Relaxed point defects in Mg6NaLi2Ga3Te12 (Pmn21)

Each is one defect in a periodic cell, named by the atoms that it adds and removes. Nearby atoms may have rearranged, and its site needn't be the most stable one. Unless it was free, the lattice is the bulk crystal's, which may come from another functional.

Mg in place of one Te atom (Ga12Li8Mg25Na4Te47, charge -2), relaxed in r2SCAN+rVV10:
96
Lattice="0 7.6835 -7.326 0 7.6835 7.326 27.5288 0 0" pbc="T T T"
Te 4.547 6.468 -4.839
Te 13.776 6.131 -4.736
Te 22.958 6.208 -4.663
Te 9.1 6.682 -4.681
Te 18.423 6.559 -4.561
Te 6.768 10.281 -4.627
Te 11.141 10.366 -4.631
Te 16.312 10.246 -4.547
Te 20.649 10.151 -4.501
Te 0.007 6.309 -4.263
Te 25.039 9.938 -4.345
Li 4.315 9.112 -3.929
Mg 2.388 4.984 -3.771
Na 13.676 8.983 -3.795
Ga 8.965 9.152 -3.771
Mg 25.243 4.877 -3.658
Mg 16.179 5.195 -3.682
Mg 6.821 5.292 -3.747
Mg 11.308 5.306 -3.735
Ga 18.461 9.03 -3.66
Mg 20.662 5.129 -3.591
Li 22.794 8.689 -3.569
Ga 0.306 8.874 -3.383
Te 2.63 12.718 -1.201
Te 9.123 1.448 -1.12
Te 4.593 8.898 -1.113
Te 9.118 9.127 -1.129
Te 4.578 1.115 -0.978
Te 18.386 1.354 -1
Te 2.961 4.978 -1.022
Te 7.054 5.281 -0.958
Te 18.37 9.049 -1.022
Te 6.958 12.924 -0.967
Te 22.926 1.012 -0.893
Te 24.801 4.967 -0.872
Te 15.987 5.246 -0.893
Te 11.584 5.285 -0.945
Te 15.993 12.937 -0.885
Te 11.568 12.971 -0.938
Te 20.582 5.169 -0.789
Te 22.926 8.768 -0.84
Te 20.677 12.811 -0.822
Te 25.11 12.794 -0.849
Te 13.761 1.231 -0.738
Te 0.009 8.868 -0.741
Te 13.759 8.923 -0.742
Te 0.255 2.116 -0.458
Na 0.139 5.859 -0.372
Ga 4.677 13.99 -0.153
Mg 6.769 2.614 -0.127
Mg 11.403 2.63 -0.076
Ga 4.832 6.477 -0.119
Li 9.276 6.601 -0.095
Mg 6.775 10.285 -0.119
Mg 11.39 10.31 -0.08
Li 9.202 14.266 -0.11
Mg 20.749 2.493 0.01
Mg 16.105 2.588 -0.006
Ga 13.78 6.386 -0.027
Li 18.315 6.507 0.012
Mg 2.321 10.193 0.034
Mg 20.716 10.165 0.045
Mg 16.101 10.277 -0.004
Ga 22.926 13.92 0.036
Ga 13.775 14.063 -0.021
Li 18.387 14.159 -0.008
Na 0.213 14.399 -0.039
Ga 22.82 6.313 0.071
Mg 25.251 10.139 0.14
Mg 25.085 2.411 0.219
Mg 2.909 2.714 0.694
Mg 0.18 3.047 2.147
Te 4.678 6.512 2.509
Te 13.8 6.169 2.588
Te 0.208 5.731 2.722
Te 22.963 6.304 2.698
Te 9.16 6.685 2.663
Te 2.244 10.091 2.749
Te 6.826 10.301 2.706
Te 11.149 10.367 2.7
Te 18.44 6.548 2.781
Te 16.357 10.245 2.78
Te 25.328 9.967 2.869
Te 20.665 10.16 2.857
Mg 2.782 4.504 3.235
Mg 6.889 5.266 3.549
Na 13.708 9.026 3.538
Mg 11.362 5.295 3.598
Li 4.524 9.015 3.599
Ga 8.999 9.15 3.576
Mg 25.236 4.926 3.656
Mg 20.699 5.121 3.71
Mg 16.182 5.196 3.651
Li 23.019 8.87 3.664
Ga 18.491 9.013 3.695
Ga 0.123 8.571 4.036

Mg in place of one Te atom (Ga12Li8Mg25Na4Te47, charge +1, atomic moments summing to 0.4 μB), relaxed in r2SCAN+rVV10:
96
Lattice="0 7.6835 -7.326 0 7.6835 7.326 27.5288 0 0" pbc="T T T"
Te 22.92 6.337 -4.751
Te 4.695 6.382 -4.81
Te 2.209 10.193 -4.671
Te 6.761 10.414 -4.666
Te 13.718 6.149 -4.628
Te 18.379 6.601 -4.593
Te 25.328 10.17 -4.62
Te 0.026 6.531 -4.484
Te 20.649 10.2 -4.542
Te 16.325 10.289 -4.529
Te 9.118 6.851 -4.397
Te 10.898 10.4 -4.431
Na 13.618 9.093 -3.923
Mg 2.369 5.178 -3.831
Mg 6.997 5.215 -3.772
Li 4.524 8.956 -3.845
Mg 25.218 5.137 -3.746
Mg 16.161 5.219 -3.667
Mg 20.625 5.177 -3.687
Li 22.983 8.889 -3.742
Ga 0.007 9.058 -3.748
Ga 18.469 9.052 -3.662
Mg 11.277 5.32 -3.619
Ga 8.723 9.235 -3.017
Te 0.029 1.632 -1.167
Te 18.335 1.39 -1.063
Te 2.809 5.089 -1.055
Te 4.849 8.862 -1.071
Te 0.078 9.257 -1.137
Te 22.883 1.12 -0.972
Te 9.093 1.462 -1.018
Te 24.941 5.135 -0.962
Te 22.889 8.815 -0.973
Te 18.331 9.059 -1.039
Te 2.705 12.775 -1.038
Te 24.949 12.811 -0.967
Te 15.862 5.225 -0.877
Te 20.606 5.199 -0.886
Te 7.114 5.326 -0.876
Te 7.096 12.873 -0.927
Te 15.885 12.928 -0.867
Te 20.605 12.881 -0.883
Te 11.426 5.3 -0.774
Te 13.628 8.898 -0.813
Te 11.423 12.891 -0.807
Te 13.693 1.174 -0.595
Mg 7.287 10.106 -0.357
Na 0.111 6.346 -0.256
Mg 9.306 7.167 -0.159
Na 0.061 14.111 -0.231
Mg 2.437 2.479 -0.117
Mg 25.132 2.506 -0.086
Mg 6.689 2.559 -0.123
Ga 4.812 6.438 -0.094
Ga 22.813 6.356 -0.057
Mg 2.509 10.164 -0.138
Mg 25.168 10.175 -0.102
Mg 16.022 10.257 -0.052
Ga 4.819 13.957 -0.102
Ga 22.818 14.026 -0.052
Mg 20.663 2.541 -0.024
Mg 16.077 2.578 0.028
Ga 13.724 6.42 0.044
Li 18.279 6.494 -0.043
Mg 20.663 10.224 -0.021
Li 18.289 14.198 -0.041
Mg 11.418 2.55 0.119
Mg 11.332 10.21 0.07
Ga 13.68 13.972 0.089
Li 9.214 14.32 0.155
Li 8.911 4.059 1.429
Te 4.585 6.519 2.512
Te 6.951 10.277 2.549
Te 22.915 6.339 2.57
Te 2.213 10.213 2.638
Te 13.765 6.246 2.651
Te 18.388 6.595 2.73
Te 9.148 6.707 2.72
Te 25.331 10.17 2.687
Te 16.347 10.296 2.723
Te 0.015 6.53 2.821
Te 20.664 10.202 2.783
Te 11.213 10.356 2.841
Mg 2.344 5.167 3.508
Ga 0.013 9.061 3.549
Li 4.583 9.069 3.463
Mg 25.213 5.146 3.577
Mg 20.629 5.173 3.643
Mg 6.789 5.334 3.64
Li 22.994 8.887 3.584
Ga 18.472 9.058 3.63
Mg 16.164 5.232 3.667
Mg 11.413 5.297 3.726
Na 13.813 9.061 3.709
Ga 9.04 9.216 3.674
Te 4.641 8.728 6.221

Mg in place of one Te atom (Ga12Li8Mg25Na4Te47, charge +3, atomic moments summing to 0.6 μB), relaxed in r2SCAN+rVV10:
96
Lattice="0 7.6835 -7.326 0 7.6835 7.326 27.5288 0 0" pbc="T T T"
Ga 8.858 8.999 -5.173
Te 22.916 6.359 -4.784
Te 4.625 6.181 -4.672
Te 18.419 6.668 -4.667
Te 13.648 6.223 -4.553
Na 14.036 9.315 -4.589
Te 20.805 10.247 -4.581
Te 25.33 10.16 -4.628
Te 16.644 10.482 -4.559
Te 27.522 6.489 -4.476
Te 2.196 10.113 -4.52
Te 6.626 10.098 -4.465
Te 11.113 10.225 -4.305
Te 9.301 6.498 -4.123
Mg 25.184 5.116 -3.758
Mg 11.453 4.684 -3.688
Mg 2.231 5.078 -3.667
Mg 20.653 5.233 -3.691
Mg 16.246 5.285 -3.723
Li 23.065 8.871 -3.745
Ga 27.479 8.997 -3.709
Ga 18.679 9.08 -3.692
Li 4.345 8.686 -3.637
Mg 6.86 5.159 -3.447
Mg 11.688 7.731 -2.958
Te 18.358 1.423 -1.167
Te 27.467 1.52 -1.071
Te 18.4 9.072 -1.088
Te 27.43 9.18 -1.102
Te 22.852 1.11 -1.021
Te 24.863 5.097 -0.99
Te 13.664 8.798 -1.047
Te 22.841 8.796 -1.008
Te 24.858 12.768 -0.967
Te 4.528 1.046 -0.909
Te 2.608 5.039 -0.887
Te 20.566 5.208 -0.905
Te 11.527 5.329 -0.898
Te 15.998 5.306 -0.941
Te 4.56 8.731 -0.878
Te 2.652 12.677 -0.886
Te 20.556 12.91 -0.928
Te 15.865 13.058 -0.835
Te 9.073 1.35 -0.732
Te 6.9 5.26 -0.694
Te 6.974 12.851 -0.727
Te 11.5 12.977 -0.704
Te 13.774 1.376 -0.491
Mg 16.163 10.349 -0.207
Na 27.501 14 -0.204
Mg 25.068 2.488 -0.076
Mg 20.692 2.558 -0.065
Na 27.469 6.327 -0.128
Ga 22.78 6.355 -0.072
Mg 20.705 10.283 -0.054
Ga 22.774 14.042 -0.077
Li 18.348 14.28 -0.09
Mg 2.274 2.434 0.039
Mg 6.569 2.613 0.046
Mg 16.293 2.725 0.029
Ga 13.829 6.321 0.021
Li 18.363 6.56 -0.047
Mg 2.231 10.07 0.008
Mg 25.058 10.161 -0.048
Ga 4.682 13.995 0.032
Mg 11.388 2.649 0.139
Ga 4.616 6.31 0.134
Ga 13.705 14.184 0.101
Li 9.178 6.285 0.272
Li 9.181 14.115 0.341
Mg 6.094 10.538 0.439
Mg 12.066 10.513 0.381
Te 22.909 6.376 2.545
Te 13.762 6.01 2.602
Te 16.288 10.375 2.589
Te 4.568 6.314 2.738
Te 18.403 6.704 2.683
Te 25.32 10.144 2.726
Te 20.679 10.286 2.739
Te 2.176 10.121 2.782
Te 27.505 6.477 2.914
Te 11.387 9.778 2.914
Te 9.055 6.418 2.955
Te 6.853 10.177 3.057
Ga 18.489 9.171 3.531
Mg 25.152 5.112 3.593
Mg 20.646 5.222 3.611
Li 22.979 8.903 3.561
Mg 2.239 5.076 3.671
Mg 16.268 5.35 3.7
Li 4.422 8.852 3.697
Ga 27.481 8.993 3.654
Mg 6.764 5.039 3.803
Mg 11.392 5.251 3.821
Na 14.165 8.731 3.85
Ga 8.999 8.894 3.825

Mg in place of one Te atom (Ga12Li8Mg25Na4Te47, charge -1, atomic moments summing to 0.3 μB), relaxed in r2SCAN+rVV10:
96
Lattice="0 7.6835 -7.326 0 7.6835 7.326 27.5288 0 0" pbc="T T T"
Te 4.544 6.385 -4.803
Te 13.781 6.147 -4.737
Te 22.954 6.262 -4.66
Te 9.106 6.643 -4.662
Te 18.432 6.566 -4.568
Te 6.827 10.264 -4.601
Te 11.128 10.342 -4.625
Te 16.346 10.258 -4.553
Te 20.652 10.178 -4.506
Te 25.152 9.924 -4.353
Te 0.036 6.35 -4.257
Mg 2.361 4.936 -3.766
Li 4.533 8.933 -3.796
Na 13.709 9.01 -3.803
Mg 25.226 4.952 -3.653
Mg 6.853 5.232 -3.736
Mg 16.181 5.202 -3.686
Mg 11.345 5.283 -3.726
Ga 18.472 9.027 -3.655
Ga 9.009 9.095 -3.737
Mg 20.659 5.136 -3.606
Li 22.807 8.747 -3.586
Ga 0.39 8.948 -3.501
Te 9.154 1.414 -1.113
Te 9.139 9.1 -1.108
Te 2.624 12.715 -1.114
Te 18.378 1.348 -1.014
Te 2.865 5.045 -0.996
Te 4.614 8.871 -1.032
Te 18.382 9.047 -1.025
Te 22.888 1.026 -0.906
Te 4.625 1.109 -0.929
Te 24.84 4.984 -0.857
Te 7.031 5.246 -0.94
Te 15.993 5.243 -0.897
Te 11.586 5.271 -0.941
Te 22.931 8.766 -0.857
Te 0.015 9.051 -0.862
Te 6.961 12.909 -0.93
Te 15.994 12.932 -0.889
Te 11.576 12.959 -0.933
Te 13.771 1.226 -0.752
Te 20.598 5.176 -0.804
Te 13.773 8.905 -0.756
Te 20.671 12.81 -0.82
Te 25.078 12.829 -0.846
Te 0.191 2.031 -0.554
Na 0.095 6.101 -0.405
Mg 6.847 2.584 -0.09
Mg 11.433 2.618 -0.075
Ga 4.834 6.427 -0.098
Li 9.282 6.569 -0.088
Mg 6.824 10.264 -0.076
Mg 11.432 10.299 -0.085
Ga 4.703 13.976 -0.112
Li 9.235 14.245 -0.094
Mg 20.704 2.506 0.012
Mg 16.107 2.59 -0.009
Ga 13.789 6.375 -0.03
Li 18.319 6.507 0.004
Mg 20.712 10.162 0.049
Mg 16.105 10.274 -0.013
Ga 22.885 13.944 0.042
Ga 13.785 14.063 -0.021
Li 18.374 14.159 -0.012
Na 0.16 14.347 -0.024
Ga 22.82 6.311 0.058
Mg 2.347 10.17 0.087
Mg 25.205 10.178 0.098
Mg 25.023 2.404 0.192
Mg 2.754 2.671 0.444
Mg 0.119 3.172 1.999
Te 4.667 6.39 2.536
Te 13.794 6.142 2.581
Te 0.153 5.845 2.705
Te 22.962 6.296 2.687
Te 9.159 6.663 2.668
Te 6.825 10.244 2.738
Te 11.153 10.352 2.693
Te 18.434 6.565 2.77
Te 2.239 10.022 2.8
Te 25.28 10.049 2.828
Te 16.353 10.255 2.77
Te 20.67 10.165 2.854
Mg 2.599 4.691 3.369
Na 13.713 9.003 3.523
Mg 6.938 5.235 3.593
Mg 11.371 5.274 3.609
Li 4.537 8.919 3.627
Ga 9.031 9.123 3.584
Mg 25.195 4.93 3.682
Mg 20.67 5.143 3.711
Mg 16.186 5.202 3.651
Li 23.002 8.865 3.653
Ga 18.479 9.028 3.684
Ga 27.52 8.643 3.967

Ga in place of one Te atom (Ga13Li8Mg24Na4Te47, charge +1), relaxed in r2SCAN+rVV10:
96
Lattice="0 7.6835 -7.326 0 7.6835 7.326 27.5288 0 0" pbc="T T T"
Te 4.608 6.222 -4.768
Te 13.777 6.068 -4.705
Te 22.987 6.358 -4.667
Te 9.119 6.483 -4.573
Te 18.451 6.584 -4.553
Te 11.187 10.197 -4.566
Te 6.896 10.114 -4.508
Te 20.712 10.219 -4.469
Te 25.354 10.233 -4.537
Te 16.407 10.265 -4.544
Te 0.145 6.947 -4.178
Na 13.815 8.929 -3.754
Mg 6.9 5.049 -3.68
Mg 11.388 5.131 -3.659
Mg 2.257 5.273 -3.665
Ga 9.099 8.943 -3.663
Li 22.987 8.9 -3.661
Ga 0.452 9.791 -3.726
Mg 16.201 5.203 -3.647
Mg 20.676 5.178 -3.633
Mg 25.384 5.38 -3.639
Ga 18.516 9.038 -3.632
Li 4.891 8.604 -3.525
Mg 2.527 2.346 -1.366
Te 9.21 1.288 -1.033
Te 18.4 1.354 -1.015
Te 9.186 8.953 -1.039
Te 18.421 9.024 -1.009
Te 0.032 9.698 -1.012
Te 22.799 1.108 -0.941
Te 27.493 1.37 -0.947
Te 2.507 5.046 -0.863
Te 6.876 5.11 -0.862
Te 11.586 5.176 -0.878
Te 16.008 5.206 -0.862
Te 22.985 8.803 -0.9
Te 2.634 12.678 -0.941
Te 11.586 12.858 -0.884
Te 16.006 12.882 -0.865
Te 24.955 12.895 -0.869
Te 25.045 5.076 -0.826
Te 20.726 5.205 -0.83
Te 4.583 8.665 -0.789
Te 6.974 12.731 -0.834
Te 20.642 12.845 -0.805
Te 13.807 1.141 -0.734
Te 13.799 8.834 -0.707
Na 0.004 6.802 -0.64
Ga 4.768 13.885 -0.082
Mg 24.99 2.41 0.008
Mg 6.957 2.473 0.029
Mg 11.497 2.521 -0.021
Mg 16.108 2.55 0.004
Ga 13.793 6.308 0.021
Li 9.239 6.411 -0.024
Li 18.358 6.476 -0.004
Mg 6.898 10.079 0.025
Mg 11.467 10.206 -0.02
Mg 16.125 10.23 0.008
Mg 20.711 10.184 0.035
Ga 13.795 13.987 0.014
Ga 22.803 14.039 0.032
Li 9.272 14.111 -0.009
Li 18.325 14.173 0.009
Mg 20.636 2.569 0.068
Ga 4.696 6.174 0.082
Ga 22.889 6.363 0.062
Mg 25.107 10.289 0.078
Mg 2.447 10.151 0.182
Na 0.083 13.869 0.204
Ga 27.526 3.916 1.087
Te 13.754 6.054 2.624
Te 4.41 5.96 2.679
Te 22.894 6.442 2.674
Te 9.077 6.502 2.742
Te 27.495 6.483 2.783
Te 18.414 6.588 2.763
Te 6.833 10.071 2.816
Te 11.156 10.198 2.756
Te 20.694 10.216 2.83
Te 16.394 10.269 2.785
Te 25.361 10.345 2.861
Te 2.192 10.149 3.013
Na 13.795 8.926 3.538
Mg 2.03 4.692 3.624
Li 4.625 8.579 3.553
Li 23.014 8.999 3.64
Mg 6.883 5.076 3.7
Mg 11.348 5.141 3.66
Mg 16.178 5.197 3.679
Mg 20.621 5.187 3.716
Mg 25.122 5.19 3.676
Ga 9.06 8.959 3.669
Ga 18.507 9.042 3.685
Ga 27.408 8.985 3.727
Te 4.833 8.651 6.327

Ga in place of one Te atom (Ga13Li8Mg24Na4Te47, charge +3), relaxed in r2SCAN+rVV10:
96
Lattice="0 7.6835 -7.326 0 7.6835 7.326 27.5288 0 0" pbc="T T T"
Te 13.764 6.364 -4.766
Te 4.64 6.213 -4.726
Te 22.889 6.212 -4.726
Te 9.049 6.689 -4.7
Te 18.48 6.689 -4.699
Te 11.003 10.383 -4.666
Te 16.526 10.382 -4.666
Te -0.001 6.305 -4.549
Te 2.159 10.133 -4.459
Te 25.371 10.132 -4.457
Te 6.673 10.322 -4.498
Te 20.856 10.323 -4.497
Na 13.765 9.28 -3.878
Mg 11.376 5.392 -3.76
Mg 16.152 5.393 -3.759
Mg 2.377 5.076 -3.67
Mg 25.152 5.074 -3.67
Mg 6.995 5.151 -3.661
Mg 20.534 5.151 -3.66
Ga 0 8.743 -3.701
Li 4.49 8.662 -3.725
Li 23.039 8.661 -3.725
Ga 8.968 9.109 -3.69
Ga 18.561 9.109 -3.69
Mg 4.368 11.717 -2.994
Mg 23.16 11.716 -2.991
Ga 0.003 11.855 -2.978
Te 9.116 1.38 -1.087
Te 18.413 1.379 -1.086
Te 9.145 9.109 -1.09
Te 18.383 9.11 -1.09
Te 0.001 9.186 -1.079
Te 6.716 12.795 -1.121
Te 20.814 12.794 -1.121
Te -0.001 1.626 -0.962
Te 11.547 5.287 -0.979
Te 15.983 5.288 -0.978
Te 2.614 12.753 -1.035
Te 24.916 12.752 -1.034
Te 4.602 1.116 -0.894
Te 22.927 1.115 -0.892
Te 2.517 5.156 -0.888
Te 6.929 5.203 -0.862
Te 20.6 5.204 -0.862
Te 25.012 5.157 -0.888
Te 4.621 8.801 -0.916
Te 22.908 8.802 -0.915
Te 11.572 12.975 -0.923
Te 15.957 12.976 -0.923
Te 13.765 1.291 -0.845
Te 13.764 8.917 -0.81
Na 0.001 14.071 -0.283
Li 9.18 14.162 -0.172
Li 18.349 14.162 -0.172
Mg 11.423 2.634 -0.118
Mg 16.106 2.634 -0.118
Ga 13.764 6.385 -0.087
Li 9.276 6.567 -0.132
Li 18.252 6.568 -0.131
Mg 11.469 10.32 -0.074
Mg 16.059 10.32 -0.074
Mg 6.848 2.546 -0.01
Mg 20.681 2.547 -0.01
Ga 4.725 6.287 -0.019
Ga 22.804 6.288 -0.019
Mg 2.395 10.181 -0.008
Mg 6.884 10.207 0.01
Mg 20.644 10.207 0.011
Mg 25.135 10.18 -0.008
Ga 4.687 14.03 -0.001
Ga 22.843 14.029 -0.001
Ga 13.764 14.157 -0.049
Mg 2.458 2.555 0.085
Mg 25.07 2.556 0.086
Na 0.001 6.369 0.361
Te 13.764 6.137 2.52
Te 4.492 6.293 2.6
Te 23.036 6.293 2.601
Te 9.288 6.761 2.609
Te 18.24 6.761 2.61
Te 11.149 10.445 2.702
Te 16.379 10.447 2.702
Te 2.269 10.044 2.796
Te 25.261 10.043 2.796
Te 6.819 10.21 2.784
Te 20.71 10.209 2.785
Mg 7.057 5.428 3.332
Mg 20.472 5.428 3.332
Na 13.765 9.035 3.405
Mg 11.4 5.267 3.638
Mg 16.128 5.267 3.638
Ga 9.087 9.171 3.617
Ga 18.441 9.171 3.618
Li 4.67 8.771 3.712
Li 22.859 8.771 3.713
Ga 0.001 9.726 3.876

Ga in place of one Te atom (Ga13Li8Mg24Na4Te47, charge -1), loosely relaxed in r2SCAN+rVV10:
96
Lattice="0 7.6835 -7.326 0 7.6835 7.326 27.5288 0 0" pbc="T T T"
Te 13.765 6.107 -4.721
Te 4.627 6.338 -4.716
Te 22.903 6.338 -4.717
Te 9.134 6.574 -4.601
Te 18.395 6.574 -4.601
Te 2.238 10.082 -4.565
Te 25.291 10.081 -4.566
Te 11.167 10.26 -4.57
Te 16.362 10.26 -4.57
Te 6.861 10.189 -4.53
Te 20.668 10.188 -4.531
Te 0 6.5 -4.321
Na 13.764 8.958 -3.781
Mg 2.336 5.115 -3.652
Mg 6.896 5.144 -3.688
Mg 20.633 5.145 -3.689
Mg 25.193 5.115 -3.652
Mg 11.358 5.201 -3.677
Mg 16.171 5.201 -3.677
Li 4.547 8.861 -3.7
Li 22.982 8.86 -3.701
Ga 9.037 9.028 -3.679
Ga 18.492 9.028 -3.679
Ga 0 9.041 -3.635
Te 0 1.503 -1.189
Te 9.147 1.356 -1.053
Te 18.382 1.356 -1.053
Te 9.147 9.038 -1.052
Te 18.382 9.039 -1.051
Te 4.627 8.787 -0.951
Te 22.902 8.787 -0.951
Te 0 9.243 -1.012
Te 2.608 12.807 -1.001
Te 24.92 12.807 -1.004
Te 4.635 1.106 -0.94
Te 22.894 1.106 -0.94
Te 6.929 5.175 -0.891
Te 11.558 5.216 -0.892
Te 15.971 5.216 -0.892
Te 20.6 5.175 -0.893
Te 11.558 12.899 -0.887
Te 15.971 12.899 -0.887
Te 2.6 5.086 -0.845
Te 24.929 5.086 -0.845
Te 6.923 12.859 -0.848
Te 20.607 12.86 -0.848
Te 13.764 1.181 -0.728
Te 13.764 8.866 -0.732
Mg 2.325 2.408 -0.024
Mg 25.204 2.408 -0.024
Mg 6.831 2.529 -0.013
Mg 20.698 2.529 -0.014
Mg 11.426 2.559 -0.024
Mg 16.102 2.558 -0.024
Ga 4.737 6.338 -0.006
Ga 13.765 6.336 -0.009
Ga 22.792 6.338 -0.007
Na -0.001 6.402 0.037
Li 9.21 6.49 -0.044
Li 18.319 6.49 -0.044
Mg 2.41 10.235 0.005
Mg 6.829 10.203 -0.011
Mg 11.427 10.241 -0.022
Mg 16.102 10.241 -0.022
Mg 20.701 10.203 -0.011
Mg 25.119 10.236 0.004
Ga 4.687 14.008 -0.024
Ga 13.764 14.018 -0.004
Ga 22.842 14.008 -0.025
Na 0 14.088 -0.024
Li 9.212 14.178 -0.038
Li 18.317 14.178 -0.038
Te 13.764 6.108 2.601
Te 4.722 6.35 2.607
Te 22.807 6.35 2.606
Te 9.163 6.579 2.723
Te 18.365 6.579 2.723
Te 2.22 10.213 2.744
Te 25.309 10.213 2.744
Te 6.847 10.17 2.795
Te 20.682 10.17 2.795
Te 11.169 10.268 2.757
Te 16.36 10.268 2.756
Ga 0 6.295 3.275
Ga 0 8.757 3.415
Mg 2.349 5.149 3.473
Mg 25.181 5.149 3.469
Na 13.764 8.959 3.549
Li 4.47 8.896 3.608
Li 23.059 8.896 3.608
Ga 9.038 9.034 3.644
Ga 18.49 9.035 3.644
Mg 6.952 5.15 3.68
Mg 11.371 5.193 3.654
Mg 16.158 5.194 3.654
Mg 20.577 5.15 3.68

Ga in place of one Te atom (Ga13Li8Mg24Na4Te47, charge +2, atomic moments summing to 0.5 μB), relaxed in r2SCAN+rVV10:
96
Lattice="0 7.6835 -7.326 0 7.6835 7.326 27.5288 0 0" pbc="T T T"
Te 13.765 6.318 -4.767
Te 4.61 6.219 -4.724
Te 22.919 6.219 -4.724
Te 9.058 6.679 -4.693
Te 18.471 6.679 -4.693
Te 11.022 10.364 -4.667
Te 16.507 10.364 -4.667
Te 0.001 6.317 -4.474
Te 2.167 10.128 -4.479
Te 25.362 10.127 -4.479
Te 6.692 10.322 -4.502
Te 20.837 10.321 -4.502
Na 13.765 9.222 -3.898
Mg 11.366 5.372 -3.755
Mg 16.163 5.371 -3.755
Mg 2.361 4.937 -3.705
Mg 25.169 4.938 -3.705
Mg 6.962 5.159 -3.683
Mg 20.568 5.159 -3.683
Li 4.49 8.658 -3.722
Li 23.039 8.658 -3.722
Ga 0 8.762 -3.655
Ga 8.963 9.106 -3.693
Ga 18.566 9.105 -3.693
Mg 4.197 11.75 -3.12
Mg 23.332 11.749 -3.12
Ga 0 11.905 -3.042
Te 9.125 1.377 -1.09
Te 18.404 1.377 -1.09
Te 9.146 9.107 -1.088
Te 18.383 9.108 -1.088
Te 0 9.323 -1.082
Te 6.751 12.816 -1.079
Te 20.778 12.815 -1.079
Te 0 1.465 -0.972
Te 11.549 5.278 -0.974
Te 15.979 5.278 -0.975
Te 2.639 12.752 -1.039
Te 24.89 12.753 -1.04
Te 4.59 1.142 -0.877
Te 22.938 1.143 -0.877
Te 2.469 5.153 -0.897
Te 6.921 5.195 -0.882
Te 20.607 5.196 -0.882
Te 25.06 5.153 -0.897
Te 4.627 8.773 -0.936
Te 22.902 8.773 -0.935
Te 11.568 12.964 -0.928
Te 15.961 12.965 -0.929
Te 13.764 1.272 -0.823
Te 13.764 8.91 -0.818
Na 0.001 13.969 -0.181
Li 9.167 14.162 -0.166
Li 18.362 14.162 -0.166
Mg 11.421 2.622 -0.115
Mg 16.108 2.622 -0.115
Ga 13.764 6.381 -0.084
Li 9.254 6.558 -0.13
Li 18.274 6.558 -0.131
Mg 11.465 10.309 -0.076
Mg 16.064 10.31 -0.076
Mg 2.35 2.527 0.049
Mg 6.843 2.549 -0.015
Mg 20.685 2.55 -0.015
Mg 25.179 2.527 0.049
Ga 4.692 6.258 -0.047
Ga 22.838 6.258 -0.047
Mg 2.444 10.194 0.043
Mg 6.859 10.209 -0.006
Mg 20.669 10.209 -0.005
Mg 25.085 10.196 0.042
Ga 4.693 14.05 -0.001
Ga 13.764 14.13 -0.049
Ga 22.836 14.051 -0.001
Na 0 6.518 0.394
Te 13.765 6.131 2.525
Te 4.543 6.321 2.586
Te 22.987 6.321 2.586
Te 9.283 6.743 2.617
Te 18.247 6.743 2.617
Te 11.169 10.426 2.704
Te 16.358 10.424 2.703
Te 2.264 9.939 2.779
Te 25.264 9.94 2.778
Te 6.834 10.208 2.779
Te 20.695 10.209 2.779
Mg 7.056 5.407 3.405
Mg 20.473 5.406 3.405
Na 13.764 9.02 3.424
Mg 11.395 5.253 3.628
Mg 16.135 5.253 3.627
Ga 9.088 9.165 3.611
Ga 18.441 9.165 3.611
Li 4.632 8.822 3.714
Li 22.897 8.822 3.714
Ga 0 10.447 4.069
